Relaxed structures: F-43m SiGe(110) on P63mc AlN(11-20)

4 cells of SiGe(110) on 3 of AlN(11-20), with [001] along [1-100]; the film is strained by −2.9% and −4.7% in the plane and +2.5% along its normal. The learned potential PET-MAD placed the film on the substrate, for up to three pairs of terminations. DFT then relaxed up to 6 Å on each side of the interface, with the rest of the substrate held and the rest of the film rigid, and the same atoms of each slab alone.

The interface (Al72Ge48H8N72Si48), relaxed in r2SCAN+rVV10:
248
Lattice="0 5.3721 0 -14.9154 0 0 0 0 56" pbc="T T F"
N -11.808 0.896 6.983
N -6.837 0.896 6.983
N -1.865 0.896 6.983
N -14.293 4.478 6.984
N -9.321 4.478 6.984
N -4.349 4.478 6.984
Al -10.046 0.734 7.154
Al -5.074 0.734 7.154
Al -0.102 0.734 7.154
Al -12.53 4.64 7.151
Al -7.559 4.64 7.151
Al -2.587 4.64 7.151
N -14.324 1.79 8.504
Al -12.428 1.804 8.466
N -9.353 1.79 8.504
Al -7.456 1.804 8.466
N -4.381 1.79 8.504
Al -2.484 1.804 8.466
N -11.838 3.582 8.502
Al -9.943 3.568 8.465
N -6.867 3.582 8.502
Al -4.971 3.568 8.465
N -1.895 3.582 8.502
Al 0.001 3.568 8.465
N -11.853 0.905 10.059
Al -9.953 0.891 10.078
N -6.881 0.905 10.059
Al -4.981 0.891 10.078
N -1.909 0.905 10.059
Al -0.009 0.891 10.078
N -14.338 4.468 10.059
Al -12.438 4.482 10.077
N -9.366 4.468 10.059
Al -7.466 4.482 10.077
N -4.395 4.468 10.059
Al -2.494 4.482 10.077
N -14.333 1.79 11.612
Al -12.438 1.794 11.614
N -9.361 1.79 11.612
Al -7.466 1.794 11.614
N -4.39 1.79 11.612
Al -2.494 1.794 11.614
N -11.848 3.582 11.611
Al -9.952 3.579 11.613
N -6.876 3.582 11.611
Al -4.98 3.579 11.613
N -1.904 3.582 11.611
Al -0.009 3.579 11.613
N -11.849 0.895 13.16
Al -9.952 0.895 13.16
N -6.878 0.895 13.16
Al -4.98 0.895 13.16
N -1.906 0.895 13.16
Al -0.008 0.895 13.16
N -14.335 4.477 13.16
Al -12.438 4.477 13.16
N -9.364 4.477 13.16
Al -7.466 4.477 13.16
N -4.392 4.477 13.16
Al -2.494 4.477 13.16
N -14.335 1.791 14.711
Al -12.438 1.791 14.711
N -9.364 1.791 14.711
Al -7.466 1.791 14.711
N -4.392 1.791 14.711
Al -2.494 1.791 14.711
N -11.849 3.581 14.711
Al -9.952 3.581 14.711
N -6.878 3.581 14.711
Al -4.98 3.581 14.711
N -1.906 3.581 14.711
Al -0.008 3.581 14.711
N -11.849 0.895 16.262
Al -9.952 0.895 16.262
N -6.878 0.895 16.262
Al -4.98 0.895 16.262
N -1.906 0.895 16.262
Al -0.008 0.895 16.262
N -14.335 4.477 16.262
Al -12.438 4.477 16.262
N -9.364 4.477 16.262
Al -7.466 4.477 16.262
N -4.392 4.477 16.262
Al -2.494 4.477 16.262
N -14.335 1.791 17.812
Al -12.438 1.791 17.812
N -9.364 1.791 17.812
Al -7.466 1.791 17.812
N -4.392 1.791 17.812
Al -2.494 1.791 17.812
N -11.849 3.581 17.812
Al -9.952 3.581 17.812
N -6.878 3.581 17.812
Al -4.98 3.581 17.812
N -1.906 3.581 17.812
Al -0.008 3.581 17.812
Al -0.006 0.894 19.346
N -11.841 0.908 19.39
Al -9.956 0.897 19.38
N -6.883 0.899 19.365
Al -4.979 0.891 19.352
N -1.909 0.893 19.351
N -14.331 4.479 19.357
Al -12.439 4.481 19.393
N -9.368 4.47 19.382
Al -7.471 4.481 19.358
N -4.391 4.477 19.35
Al -2.486 4.477 19.363
N -14.333 1.804 20.843
Al -7.462 1.808 20.909
N -4.394 1.791 20.891
Al -2.495 1.797 20.894
Al -14.906 3.591 20.928
Al -9.958 3.571 20.931
N -6.877 3.595 20.913
Al -4.981 3.57 20.881
N -1.903 3.583 20.918
Al -12.45 1.8 20.96
N -9.358 1.777 20.961
N -11.848 3.608 20.998
Al -4.952 0.881 22.434
N -1.952 0.889 22.43
Al -0.045 0.949 22.419
Al -7.407 4.531 22.447
N -4.42 4.462 22.414
Al -2.528 4.485 22.447
N -11.8 0.928 22.547
Al -9.926 0.859 22.525
N -6.847 0.939 22.452
N -9.297 4.443 22.5
N -14.353 4.557 22.45
Al -12.471 4.533 22.569
N -14.356 1.994 23.717
N -4.4 1.722 24.011
Al -2.476 1.753 24.018
Al -12.602 1.891 24.01
Al -7.311 1.852 24.033
Al -9.848 3.441 23.951
Al -4.865 3.575 24.008
N -2.064 3.59 24.049
Al -0.119 3.613 23.984
N -6.807 3.677 24.032
N -9.197 1.708 24.112
N -11.691 3.605 24.156
Si -3.066 4.266 25.503
Ge -9.216 0.35 25.639
Ge -5.552 1.036 25.557
Si -7.05 4.538 25.582
Si -11.352 4.398 25.763
Ge -1.634 0.689 26.006
Si -14.636 4.706 26.043
Ge -12.795 0.75 26.104
Ge -7.165 3.189 27.639
Si -9.04 1.722 27.706
Ge -3.4 3.293 27.73
Si -5.234 1.857 27.764
Ge -10.854 3.196 27.782
Ge -14.664 3.272 27.914
Si -1.615 1.857 27.99
Si -12.769 1.917 28.067
Si -7.178 4.461 29.742
Ge -9 0.545 29.795
Ge -5.324 0.54 29.778
Si -10.849 4.513 29.794
Si -3.463 4.511 29.788
Ge -12.747 0.493 29.906
Ge -1.598 0.523 29.898
Si -14.645 4.529 29.881
Si -12.761 1.83 31.819
Si -9.032 1.83 31.819
Si -5.303 1.83 31.819
Si -1.575 1.83 31.819
Ge -14.625 3.233 31.819
Ge -10.896 3.233 31.819
Ge -7.167 3.233 31.819
Ge -3.439 3.233 31.819
Ge -12.761 0.547 33.824
Ge -9.032 0.547 33.824
Ge -5.303 0.547 33.824
Ge -1.574 0.547 33.824
Si -14.626 4.516 33.824
Si -10.897 4.516 33.824
Si -7.168 4.516 33.824
Si -3.439 4.516 33.824
Si -12.761 1.83 35.829
Si -9.032 1.83 35.829
Si -5.303 1.83 35.829
Si -1.575 1.83 35.829
Ge -14.625 3.233 35.828
Ge -10.896 3.233 35.828
Ge -7.167 3.233 35.828
Ge -3.439 3.233 35.828
Ge -12.761 0.547 37.833
Ge -9.032 0.547 37.833
Ge -5.303 0.547 37.833
Ge -1.574 0.547 37.833
Si -14.626 4.516 37.833
Si -10.897 4.516 37.833
Si -7.168 4.516 37.833
Si -3.439 4.516 37.833
Si -12.761 1.83 39.838
Si -9.032 1.83 39.838
Si -5.303 1.83 39.838
Si -1.575 1.83 39.838
Ge -14.625 3.233 39.838
Ge -10.896 3.233 39.838
Ge -7.167 3.233 39.838
Ge -3.439 3.233 39.838
Ge -12.761 0.547 41.842
Ge -9.032 0.547 41.842
Ge -5.303 0.547 41.842
Ge -1.574 0.547 41.842
Si -14.626 4.516 41.843
Si -10.897 4.516 41.843
Si -7.168 4.516 41.843
Si -3.439 4.516 41.843
Si -12.761 1.832 43.842
Si -9.032 1.832 43.842
Si -5.303 1.832 43.842
Si -1.574 1.832 43.842
Ge -14.623 3.234 43.84
Ge -10.894 3.234 43.84
Ge -7.166 3.234 43.84
Ge -3.437 3.234 43.84
Ge -12.758 0.553 45.841
Ge -9.029 0.553 45.841
Ge -5.3 0.553 45.841
Ge -1.571 0.553 45.841
Si -14.623 4.513 45.843
Si -10.894 4.513 45.843
Si -7.166 4.513 45.843
Si -3.437 4.513 45.843
Si -12.759 1.833 47.841
Si -9.03 1.833 47.841
Si -5.301 1.833 47.841
Si -1.573 1.833 47.841
Ge -14.623 3.226 47.83
Ge -10.894 3.226 47.83
Ge -7.165 3.226 47.83
Ge -3.437 3.226 47.83
H -12.752 0.895 49
H -9.023 0.895 49
H -5.294 0.895 49
H -1.565 0.895 49
H -14.623 4.177 49.036
H -10.894 4.177 49.036
H -7.165 4.177 49.036
H -3.436 4.177 49.036

The strained slab of F-43m SiGe(110) alone (Ge48H8Si48), relaxed in r2SCAN+rVV10:
104
Lattice="0 5.3721 0 -14.9154 0 0 0 0 38.4" pbc="T T F"
Ge -12.697 0.9 7.367
Ge -8.968 0.9 7.367
Ge -5.239 0.9 7.366
Ge -1.511 0.9 7.366
Si -14.562 5.138 8.319
Si -10.832 5.138 8.319
Si -7.103 5.138 8.319
Si -3.375 5.138 8.319
Si -12.698 1.803 9.655
Si -8.969 1.803 9.655
Si -5.24 1.803 9.655
Si -1.511 1.803 9.655
Ge -14.562 3.303 9.807
Ge -10.833 3.303 9.807
Ge -7.104 3.303 9.807
Ge -3.376 3.303 9.807
Ge -12.697 0.619 11.752
Ge -8.969 0.619 11.752
Ge -5.24 0.619 11.752
Ge -1.511 0.619 11.752
Si -14.562 4.562 11.815
Si -10.833 4.561 11.815
Si -7.104 4.562 11.815
Si -3.375 4.562 11.815
Si -12.698 1.869 13.791
Si -8.969 1.869 13.791
Si -5.24 1.869 13.791
Si -1.511 1.869 13.791
Ge -14.562 3.272 13.791
Ge -10.833 3.272 13.791
Ge -7.104 3.272 13.791
Ge -3.375 3.272 13.791
Ge -12.697 0.586 15.796
Ge -8.969 0.586 15.796
Ge -5.24 0.586 15.796
Ge -1.511 0.586 15.796
Si -14.562 4.555 15.796
Si -10.833 4.555 15.796
Si -7.105 4.555 15.796
Si -3.376 4.555 15.796
Si -12.698 1.869 17.801
Si -8.969 1.869 17.801
Si -5.24 1.869 17.801
Si -1.511 1.869 17.801
Ge -14.562 3.272 17.8
Ge -10.833 3.272 17.8
Ge -7.104 3.272 17.8
Ge -3.375 3.272 17.8
Ge -12.697 0.586 19.805
Ge -8.969 0.586 19.805
Ge -5.24 0.586 19.805
Ge -1.511 0.586 19.805
Si -14.562 4.555 19.805
Si -10.833 4.555 19.805
Si -7.105 4.555 19.805
Si -3.376 4.555 19.805
Si -12.698 1.869 21.81
Si -8.969 1.869 21.81
Si -5.24 1.869 21.81
Si -1.511 1.869 21.81
Ge -14.562 3.272 21.81
Ge -10.833 3.272 21.81
Ge -7.104 3.272 21.81
Ge -3.375 3.272 21.81
Ge -12.697 0.586 23.814
Ge -8.969 0.586 23.814
Ge -5.24 0.586 23.814
Ge -1.511 0.586 23.814
Si -14.562 4.555 23.815
Si -10.833 4.555 23.815
Si -7.105 4.555 23.815
Si -3.376 4.555 23.815
Si -12.697 1.871 25.814
Si -8.969 1.871 25.814
Si -5.24 1.871 25.814
Si -1.511 1.871 25.814
Ge -14.56 3.273 25.812
Ge -10.831 3.273 25.812
Ge -7.102 3.273 25.812
Ge -3.373 3.273 25.812
Ge -12.694 0.592 27.813
Ge -8.966 0.592 27.813
Ge -5.237 0.592 27.813
Ge -1.508 0.592 27.813
Si -14.56 4.552 27.815
Si -10.831 4.552 27.815
Si -7.102 4.552 27.815
Si -3.373 4.552 27.815
Si -12.696 1.872 29.813
Si -8.967 1.872 29.813
Si -5.238 1.872 29.813
Si -1.509 1.872 29.813
Ge -14.56 3.264 29.802
Ge -10.831 3.264 29.802
Ge -7.102 3.264 29.802
Ge -3.373 3.264 29.802
H -12.688 0.933 30.972
H -8.96 0.933 30.972
H -5.231 0.933 30.972
H -1.502 0.933 30.972
H -14.559 4.216 31.008
H -10.83 4.216 31.008
H -7.102 4.216 31.008
H -3.373 4.216 31.008
